Relaxed crystal structures

Cr3(BO3)2 (C2/m), relaxed in r2SCAN+U:
{"group": "C2/m", "cell": {"a": 7.321, "b": 9.413, "c": 3.925, "beta": 94.43}, "sites": [["Cr", "2a", 0, 0, 0], ["Cr", "4i", 0.3002, 0, 0.5738], ["B", "4h", 0, 0.2187, 0.5], ["O", "8j", 0.8775, 0.1445, 0.2807], ["O", "4h", 0, 0.3636, 0.5]]}

Sc2Cr2O7 (C2/m), relaxed in r2SCAN+U:
{"group": "C2/m", "cell": {"a": 6.26, "b": 8.903, "c": 5.022, "beta": 100.47}, "sites": [["Sc", "4g", 0, 0.3115, 0], ["Cr", "4i", 0.2535, 0, 0.3945], ["O", "2c", 0, 0, 0.5], ["O", "4i", 0.4303, 0, 0.7264], ["O", "8j", 0.2291, 0.1686, 0.2021]]}
